Relaxed surfaces of LiMgCl3 (C2/m)

Miller indices refer to the conventional cell with roughly a = 6.4 Å, b = 11.0 Å, c = 6.3 Å, beta = 109.6°. A slab's termination, or an adsorbate's site, needn't be the most stable one. Unless it was free, the lattice is the bulk crystal's, which may come from another functional.

A (001) slab (18 Cl, 6 Li and 6 Mg atoms), relaxed in r2SCAN+rVV10:
30
Lattice="6.3745 0 0 3.1514 5.541 0 0 0 30.283" pbc="T T F"
Cl 6.294 0.139 7.769
Cl 2.848 2.181 7.751
Cl 6.222 4.143 7.751
Li 5.141 2.121 7.858
Mg 1.964 0.338 9.146
Mg 8.261 4 9.146
Cl 4.02 0.225 10.545
Cl 7.343 2.158 10.545
Cl 3.997 4.087 10.655
Li 5.163 2.083 11.35
Li 3.817 4.397 13.053
Cl 1.797 0.772 13.739
Cl 4.989 2.382 13.72
Cl 7.967 4.36 13.739
Mg 3.821 0.604 15.141
Mg 7.112 2.518 15.141
Cl 2.761 2.35 16.544
Cl 6.118 4.303 16.544
Cl 5.944 0.74 16.563
Li 3.893 4.266 17.23
Li 5.77 1.039 18.932
Cl 3.713 4.576 19.628
Cl 3.59 0.964 19.738
Cl 6.913 2.897 19.738
Mg 2.594 2.784 21.137
Mg 5.823 4.663 21.137
Li 5.792 1.001 22.425
Cl 1.71 0.941 22.532
Cl 4.639 2.983 22.514
Cl 7.862 4.52 22.532

A (001) slab (24 Cl, 8 Li and 8 Mg atoms), relaxed in r2SCAN+rVV10 with the first 12 atoms held:
40
Lattice="6.3745 0 0 3.1514 5.541 0 0 0 36.2091" pbc="T T F"
Mg 3.829 0.609 15.141
Mg 7.104 2.513 15.141
Cl 2.761 2.36 16.531
Cl 6.109 4.307 16.531
Cl 5.936 0.755 16.59
Li 3.887 4.276 17.197
Li 5.786 1.012 19.012
Cl 3.738 4.533 19.619
Cl 3.564 0.98 19.678
Cl 6.912 2.928 19.678
Mg 2.569 2.774 21.068
Mg 5.844 4.679 21.068
Cl 6.294 0.139 7.769
Cl 2.848 2.181 7.751
Cl 6.222 4.143 7.751
Li 5.141 2.121 7.858
Mg 1.964 0.338 9.146
Mg 8.261 4 9.146
Cl 4.02 0.225 10.545
Cl 7.343 2.158 10.545
Cl 3.997 4.087 10.655
Li 5.163 2.083 11.35
Li 3.817 4.397 13.053
Cl 1.797 0.772 13.739
Cl 4.989 2.382 13.72
Cl 7.967 4.36 13.739
Cl 1.707 0.927 22.47
Cl 4.684 2.905 22.49
Cl 7.876 4.516 22.47
Li 5.857 0.89 23.156
Li 4.51 3.205 24.859
Cl 5.676 1.201 25.554
Cl 2.33 3.13 25.664
Cl 5.653 5.063 25.664
Mg 1.412 1.287 27.063
Mg 7.709 4.95 27.063
Li 4.533 3.167 28.351
Cl 3.379 5.149 28.44
Cl 3.451 1.145 28.459
Cl 6.825 3.107 28.459
